Relaxed surfaces of HfZnPd2 (I4/mmm)

Miller indices refer to the conventional cell with roughly a = 4.0 Å, c = 7.7 Å. A slab's termination, or an adsorbate's site, needn't be the most stable one. Unless it was free, the lattice is the bulk crystal's, which may come from another functional.

A (112) slab (4 Hf, 8 Pd and 4 Zn atoms), relaxed in RPBE with the first 8 atoms held:
16
Lattice="4.8774 0 0 0 5.8306 0 0 0 22.0117" pbc="T T F"
Zn 3.135 0 9.837
Pd 0.696 1.458 9.837
Hf 3.135 2.915 9.837
Pd 0.696 4.373 9.837
Hf 1.392 0 12.174
Pd 3.831 1.458 12.174
Zn 1.392 2.915 12.174
Pd 3.831 4.373 12.174
Zn 0.242 2.915 7.387
Pd 2.713 1.495 7.547
Pd 2.713 4.336 7.547
Hf 0.246 0 7.608
Hf 4.281 2.915 14.404
Pd 1.815 1.42 14.464
Pd 1.815 4.41 14.464
Zn 4.285 0 14.625

A (112) slab (4 Hf, 8 Pd and 4 Zn atoms), relaxed in RPBE with the first 8 atoms held:
16
Lattice="4.8774 0 0 0 5.8306 0 0 0 22.0117" pbc="T T F"
Zn 0.242 2.915 6.137
Pd 2.713 1.495 6.297
Pd 2.713 4.336 6.297
Hf 0.246 0 6.358
Zn 3.135 0 8.587
Pd 0.696 1.458 8.587
Hf 3.135 2.915 8.587
Pd 0.696 4.373 8.587
Pd 3.856 1.447 10.879
Pd 3.856 4.383 10.879
Hf 1.432 0 11.12
Zn 1.378 2.915 11.083
Hf 3.653 2.915 13.106
Zn 3.679 0 13.378
Pd 1.224 1.42 13.415
Pd 1.224 4.411 13.415

A (112) slab with C added as an adsorbate (1 C, 8 Hf, 16 Pd and 8 Zn atoms), relaxed in RPBE with the first 16 atoms held:
33
Lattice="4.8774 5.8306 0 -4.8774 5.8306 0 0 0 22.0117" pbc="T T F"
Zn 0.242 2.915 6.137
Zn 0.242 8.746 6.137
Pd -2.165 4.336 6.297
Pd 2.713 4.336 6.297
Pd -2.165 7.325 6.297
Pd 2.713 7.325 6.297
Hf -4.631 5.831 6.358
Hf 0.246 5.831 6.358
Pd 0.696 1.458 8.587
Hf -1.743 2.915 8.587
Pd 0.696 4.373 8.587
Zn -1.743 5.831 8.587
Zn 3.135 5.831 8.587
Pd 0.696 7.288 8.587
Hf -1.743 8.746 8.587
Pd 0.696 10.204 8.587
Pd -1.155 1.395 10.819
Pd -1.155 4.436 10.819
Pd -1.087 7.256 10.833
Pd -1.087 10.236 10.833
Zn 1.283 2.915 10.908
Zn 1.322 8.746 11.056
Hf 1.332 5.808 11.331
Hf -3.545 5.853 11.331
Hf -0.938 2.915 13.02
Hf -1.482 8.746 13.029
C 1.224 2.915 13.082
Zn -1.174 5.825 13.397
Zn 3.704 5.836 13.397
Pd 1.201 7.415 13.451
Pd 1.201 10.077 13.451
Pd 1.264 4.824 13.888
Pd -3.614 6.837 13.888

A (112) slab (8 Hf, 16 Pd and 8 Zn atoms), relaxed in RPBE with the first 16 atoms held:
32
Lattice="4.8774 5.8306 0 -4.8774 5.8306 0 0 0 22.0117" pbc="T T F"
Zn 0.242 2.915 6.137
Zn 0.242 8.746 6.137
Pd -2.165 4.336 6.297
Pd 2.713 4.336 6.297
Pd -2.165 7.325 6.297
Pd 2.713 7.325 6.297
Hf -4.631 5.831 6.358
Hf 0.246 5.831 6.358
Pd 0.696 1.458 8.587
Hf -1.743 2.915 8.587
Pd 0.696 4.373 8.587
Zn -1.743 5.831 8.587
Zn 3.135 5.831 8.587
Pd 0.696 7.288 8.587
Hf -1.743 8.746 8.587
Pd 0.696 10.204 8.587
Pd -1.026 1.446 10.875
Pd -1.026 4.385 10.875
Pd -1.027 7.276 10.875
Pd -1.027 10.216 10.875
Zn 1.379 2.915 11.088
Hf -3.45 5.831 11.123
Hf 1.427 5.83 11.123
Zn 1.377 8.746 11.083
Hf -1.205 2.915 13.1
Hf -1.202 8.746 13.102
Pd -3.633 4.411 13.421
Pd 1.246 4.411 13.424
Zn -1.18 5.83 13.386
Zn 3.697 5.831 13.386
Pd -3.632 7.25 13.424
Pd 1.244 7.25 13.421

A (112) slab with O added as an adsorbate (8 Hf, 1 O, 16 Pd and 8 Zn atoms), relaxed in RPBE with the first 16 atoms held:
33
Lattice="4.8774 5.8306 0 -4.8774 5.8306 0 0 0 22.0117" pbc="T T F"
Zn 0.242 2.915 6.137
Zn 0.242 8.746 6.137
Pd -2.165 4.336 6.297
Pd 2.713 4.336 6.297
Pd -2.165 7.325 6.297
Pd 2.713 7.325 6.297
Hf -4.631 5.831 6.358
Hf 0.246 5.831 6.358
Pd 0.696 1.458 8.587
Hf -1.743 2.915 8.587
Pd 0.696 4.373 8.587
Zn -1.743 5.831 8.587
Zn 3.135 5.831 8.587
Pd 0.696 7.288 8.587
Hf -1.743 8.746 8.587
Pd 0.696 10.204 8.587
Pd -1.149 1.457 10.835
Pd -1.149 10.204 10.835
Zn 1.327 2.922 10.926
Zn 1.327 8.74 10.926
Pd -1.143 4.393 10.978
Hf -3.587 5.831 10.966
Pd -1.143 7.268 10.978
Hf 1.316 5.831 11.067
Pd -0.058 2.655 13.114
Pd -0.058 9.006 13.114
Pd 2.194 4.371 13.24
Pd 2.194 7.29 13.24
Zn 4.444 5.831 13.299
Hf -2.415 4.222 13.412
Hf -2.415 7.439 13.412
Zn 0.213 5.831 13.923
O -1.863 5.831 14.517

A (112) slab with O added as an adsorbate (8 Hf, 1 O, 16 Pd and 8 Zn atoms), relaxed in RPBE with the first 16 atoms held:
33
Lattice="4.8774 5.8306 0 -4.8774 5.8306 0 0 0 22.0117" pbc="T T F"
Zn 0.242 2.915 6.137
Zn 0.242 8.746 6.137
Pd -2.165 4.336 6.297
Pd 2.713 4.336 6.297
Pd -2.165 7.325 6.297
Pd 2.713 7.325 6.297
Hf -4.631 5.831 6.358
Hf 0.246 5.831 6.358
Pd 0.696 1.458 8.587
Hf -1.743 2.915 8.587
Pd 0.696 4.373 8.587
Zn -1.743 5.831 8.587
Zn 3.135 5.831 8.587
Pd 0.696 7.288 8.587
Hf -1.743 8.746 8.587
Pd 0.696 10.204 8.587
Pd -1.048 10.234 10.834
Pd -1.078 1.451 10.902
Pd -1.087 4.395 10.939
Pd -1.054 7.279 10.888
Zn 1.257 2.937 10.965
Zn 1.329 8.77 11.019
Hf 1.414 5.831 11.053
Hf -3.45 5.862 11.079
Hf -1.608 8.779 13.048
Pd 0.849 1.456 13.296
Hf -1.606 3.017 13.306
Pd 1.015 4.437 13.335
Pd 0.878 7.289 13.299
Pd 0.719 10.276 13.308
Zn 3.302 5.884 13.41
Zn -1.668 5.985 13.752
O -1.172 4.263 14.661

A (112) slab with O added as an adsorbate (8 Hf, 1 O, 16 Pd and 8 Zn atoms), relaxed in RPBE with the first 16 atoms held:
33
Lattice="4.8774 5.8306 0 -4.8774 5.8306 0 0 0 22.0117" pbc="T T F"
Zn 0.242 2.915 6.137
Zn 0.242 8.746 6.137
Pd -2.165 4.336 6.297
Pd 2.713 4.336 6.297
Pd -2.165 7.325 6.297
Pd 2.713 7.325 6.297
Hf -4.631 5.831 6.358
Hf 0.246 5.831 6.358
Pd 0.696 1.458 8.587
Hf -1.743 2.915 8.587
Pd 0.696 4.373 8.587
Zn -1.743 5.831 8.587
Zn 3.135 5.831 8.587
Pd 0.696 7.288 8.587
Hf -1.743 8.746 8.587
Pd 0.696 10.204 8.587
Pd -1.043 1.447 10.886
Pd -1.043 4.384 10.886
Zn 1.445 2.915 10.971
Hf -3.498 5.835 11.022
Hf 1.38 5.827 11.022
Pd -1.029 7.298 10.964
Zn 1.446 8.746 11.013
Pd -1.029 10.194 10.964
Hf -0.559 2.915 13.108
Pd 1.833 4.394 13.236
Pd -3.045 7.267 13.236
Pd -2.919 4.439 13.285
Pd 1.958 7.222 13.285
Zn -0.481 5.793 13.38
Zn 4.396 5.868 13.38
Hf -0.452 8.746 13.374
O -1.629 8.746 14.788

A (112) slab (8 Hf, 16 Pd and 8 Zn atoms), relaxed in RPBE with the first 16 atoms held:
32
Lattice="4.8774 5.8306 0 -4.8774 5.8306 0 0 0 22.0117" pbc="T T F"
Zn 0.242 2.915 6.137
Zn 0.242 8.746 6.137
Pd -2.165 4.336 6.297
Pd 2.713 4.336 6.297
Pd -2.165 7.325 6.297
Pd 2.713 7.325 6.297
Hf -4.631 5.831 6.358
Hf 0.246 5.831 6.358
Pd 0.696 1.458 8.587
Hf -1.743 2.915 8.587
Pd 0.696 4.373 8.587
Zn -1.743 5.831 8.587
Zn 3.135 5.831 8.587
Pd 0.696 7.288 8.587
Hf -1.743 8.746 8.587
Pd 0.696 10.204 8.587
Pd -1.148 1.451 10.846
Pd -1.148 10.21 10.846
Zn 1.312 2.92 10.938
Zn 1.312 8.741 10.938
Pd -1.143 4.392 10.978
Hf -3.594 5.831 10.969
Pd -1.143 7.269 10.978
Hf 1.322 5.831 11.052
Pd -0.095 2.664 13.141
Pd -0.095 8.997 13.141
Pd 2.149 4.389 13.235
Pd 2.149 7.272 13.235
Hf -2.426 4.203 13.358
Zn 4.482 5.831 13.372
Hf -2.426 7.458 13.358
Zn -0.043 5.831 13.847
